Relaxed structures: Pm-3m ScAl3(111) on Fm-3m CdF2(111)

3 cells of ScAl3(111) on 7 of CdF2(111), with [11-2] along [2-31]; the film is strained by +0.7% and +0.7% in the plane and −0.1% along its normal. The learned potential PET-MAD placed the film on the substrate, for up to three pairs of terminations. DFT then relaxed up to 6 Å on each side of the interface, with the rest of the substrate held and the rest of the film rigid, and the same atoms of each slab alone.

The interface (45 Al, 42 Cd, 84 F and 15 Sc atoms), relaxed in r2SCAN+rVV10:
186
Lattice="-1.9016 9.8809 0 -7.6063 -6.5872 0 0 0 43.2" pbc="T T F"
F -7.605 -6.583 7.125
F -5.703 -3.29 7.125
F -7.605 0.004 7.125
F -3.802 0.004 7.125
F -5.703 3.297 7.125
F -1.9 3.297 7.125
F -3.802 6.591 7.125
Cd -7.603 -2.193 7.903
Cd -3.8 -2.193 7.903
Cd -5.701 1.1 7.903
Cd -1.898 1.1 7.903
Cd -7.603 4.394 7.903
Cd -3.8 4.394 7.903
Cd -1.898 7.687 7.903
F -7.604 -4.39 8.699
F -5.703 -1.096 8.699
F -1.899 -1.096 8.699
F -7.604 2.197 8.699
F -3.801 2.197 8.699
F -5.703 5.491 8.699
F -1.899 5.491 8.699
F -7.605 -2.195 10.242
F -3.802 -2.195 10.242
F -5.704 1.099 10.242
F -1.901 1.099 10.242
F -7.605 4.393 10.242
F -3.802 4.393 10.242
F -1.901 7.686 10.242
Cd -7.606 -4.391 11.005
Cd -5.704 -1.098 11.005
Cd -1.901 -1.098 11.005
Cd -7.606 2.196 11.005
Cd -3.803 2.196 11.005
Cd -5.704 5.49 11.005
Cd -1.901 5.489 11.005
F -5.705 -3.294 11.788
F -7.607 0 11.788
F -3.804 0 11.788
F 0 0 11.788
F -5.705 3.293 11.788
F -1.902 3.293 11.788
F -3.804 6.587 11.788
F -7.606 -4.391 13.327
F -5.705 -1.098 13.327
F -1.902 -1.098 13.327
F -7.606 2.196 13.327
F -3.803 2.196 13.327
F -5.705 5.489 13.327
F -1.902 5.489 13.327
Cd -5.705 -3.294 14.103
Cd -7.606 0 14.103
Cd -3.803 0 14.103
Cd 0 0 14.103
Cd -5.705 3.294 14.103
Cd -1.902 3.294 14.103
Cd -3.803 6.587 14.103
F -7.606 -2.196 14.879
F -3.803 -2.196 14.879
F -5.705 1.098 14.879
F -1.902 1.098 14.879
F -7.606 4.392 14.879
F -3.803 4.391 14.879
F -1.902 7.685 14.879
F -5.705 -3.294 16.432
F -7.606 0 16.432
F -3.803 0 16.432
F 0 0 16.432
F -5.705 3.294 16.432
F -1.902 3.294 16.432
F -3.803 6.587 16.432
Cd -7.606 -2.196 17.208
Cd -3.803 -2.196 17.208
Cd -5.705 1.098 17.208
Cd -1.902 1.098 17.208
Cd -7.606 4.392 17.208
Cd -3.803 4.391 17.208
Cd -1.902 7.685 17.208
F -7.606 -4.391 17.985
F -5.705 -1.098 17.985
F -1.902 -1.098 17.985
F -7.606 2.196 17.985
F -3.803 2.196 17.985
F -5.705 5.489 17.985
F -1.902 5.489 17.985
F -2.006 1.095 19.505
F -5.709 1.232 19.541
F -1.941 7.694 19.512
F -7.463 -2.268 19.581
F -3.835 4.284 19.557
F -7.598 4.551 19.61
F -3.949 -2.324 19.66
Cd -7.698 -4.401 20.242
Cd -1.833 5.459 20.217
Cd -2.008 -1.115 20.29
Cd -5.657 -0.979 20.281
Cd -7.672 2.26 20.31
Cd -5.65 5.376 20.34
Cd -3.863 2.17 20.432
F -7.566 0.032 20.881
F -0.112 0.067 20.897
F -3.742 6.473 20.949
F -1.904 3.269 21.04
F -3.847 0.009 21.128
F -5.916 3.343 21.383
F -6.163 -1.65 22.368
F -7.074 -4.211 22.46
F -8.209 1.947 22.5
F -1.712 5.399 22.501
F -1.913 -1.317 22.566
F -5.799 5.834 22.608
F -3.944 2.393 22.774
Cd -0.305 0.237 23.148
Cd -7.507 -0.017 23.171
Cd -3.62 6.475 23.177
Cd -1.695 3.135 23.302
Cd -5.663 3.57 23.787
Cd -5.538 -3.11 23.964
Cd -2.924 0.632 24.098
F -4.792 -0.681 24.39
F -3.073 4.717 24.506
F -8.131 3.448 24.551
F -6.528 1.278 24.71
F -2.024 7.334 24.691
F -7.84 -1.652 24.755
F -4.844 7.174 24.909
F -7.737 -4.559 25.334
Sc -4.771 -0.827 26.391
Al -7.682 -1.369 26.548
Al -6.781 1.328 26.488
Sc -8.655 3.642 26.453
Al -5.787 4.143 26.527
Sc -2.96 4.601 26.511
Al -1.893 7.399 26.485
Al -3.802 1.888 26.646
Al -4.843 6.775 26.634
Al -5.665 -3.516 26.681
Al -1.976 -0.251 26.685
Al -1.156 2.449 26.736
Sc -7.387 -3.005 28.934
Al -4.517 -2.453 28.907
Al -6.399 -0.286 28.868
Al -3.567 0.258 28.922
Al -0.726 0.829 28.914
Al -8.346 1.952 28.879
Sc -5.493 2.455 28.889
Al -7.387 4.67 28.897
Al -4.535 5.182 28.928
Al -1.671 5.748 28.883
Sc -3.551 7.915 28.91
Al -2.656 3.031 28.99
Al -7.061 -4.667 31.27
Al -6.114 -1.927 31.271
Al -3.261 -1.379 31.265
Sc -8.013 0.269 31.268
Al -5.16 0.822 31.27
Sc -2.308 1.367 31.268
Al -7.064 3.013 31.265
Al -4.213 3.562 31.271
Al -1.359 4.111 31.265
Sc -6.111 5.758 31.268
Al -3.258 6.311 31.27
Al -2.311 9.051 31.271
Al -5.785 -3.579 33.642
Al -7.703 -1.363 33.643
Sc -4.848 -0.829 33.581
Al -1.998 -0.265 33.643
Al -6.757 1.361 33.642
Al -3.883 1.911 33.642
Al -1.052 2.459 33.642
Sc -8.652 3.562 33.581
Al -5.801 4.126 33.643
Sc -2.947 4.66 33.581
Al -4.856 6.85 33.642
Al -1.982 7.4 33.642
Sc -7.386 -3.021 35.953
Al -4.523 -2.503 36.03
Al -6.455 -0.269 36.031
Al -3.562 0.289 36.033
Al -0.751 0.828 36.031
Al -8.327 1.889 36.03
Sc -5.484 2.468 35.953
Al -2.622 2.987 36.03
Al -7.366 4.681 36.033
Al -4.554 5.22 36.031
Al -1.661 5.779 36.033
Sc -3.582 7.957 35.953

The strained slab of Pm-3m ScAl3(111) alone (45 Al and 15 Sc atoms), relaxed in r2SCAN+rVV10:
60
Lattice="-1.9016 9.8809 0 -7.6063 -6.5872 0 0 0 23.04" pbc="T T F"
Al -5.963 -3.797 6.696
Al -7.894 -1.565 6.706
Al -2.19 -0.468 6.706
Al -6.96 1.134 6.705
Al -4.061 1.692 6.696
Al -1.255 2.232 6.706
Al -5.993 3.924 6.706
Al -5.058 6.624 6.705
Al -2.159 7.181 6.696
Sc -5.036 -1.044 6.85
Sc -8.839 3.347 6.85
Sc -3.134 4.445 6.85
Al -4.719 -2.714 9.145
Al -6.64 -0.489 9.14
Al -3.754 0.071 9.145
Al -0.936 0.609 9.14
Al -8.522 1.677 9.145
Al -2.817 2.775 9.145
Al -7.557 4.463 9.145
Al -4.739 5.001 9.14
Al -1.853 5.561 9.145
Sc -7.573 -3.239 9.192
Sc -5.671 2.25 9.192
Sc -3.77 7.739 9.192
Al -7.256 -4.883 11.521
Al -6.309 -2.143 11.523
Al -3.456 -1.594 11.517
Sc -8.208 0.054 11.52
Al -5.355 0.606 11.521
Sc -2.503 1.152 11.52
Al -7.259 2.797 11.517
Al -4.407 3.346 11.523
Al -1.554 3.895 11.517
Sc -6.306 5.543 11.52
Al -3.453 6.096 11.521
Al -2.506 8.836 11.523
Sc -5.043 -1.045 13.833
Sc -8.846 3.347 13.833
Sc -3.142 4.444 13.833
Al -5.98 -3.794 13.894
Al -7.898 -1.579 13.895
Al -2.193 -0.481 13.895
Al -6.952 1.145 13.894
Al -4.078 1.695 13.894
Al -1.247 2.243 13.894
Al -5.996 3.911 13.895
Al -5.05 6.634 13.894
Al -2.177 7.184 13.894
Sc -7.581 -3.237 16.205
Sc -5.679 2.252 16.205
Sc -3.777 7.742 16.205
Al -4.718 -2.718 16.282
Al -6.65 -0.485 16.283
Al -3.757 0.074 16.285
Al -0.946 0.613 16.283
Al -8.521 1.673 16.282
Al -2.817 2.771 16.282
Al -7.561 4.465 16.285
Al -4.749 5.004 16.283
Al -1.856 5.563 16.285
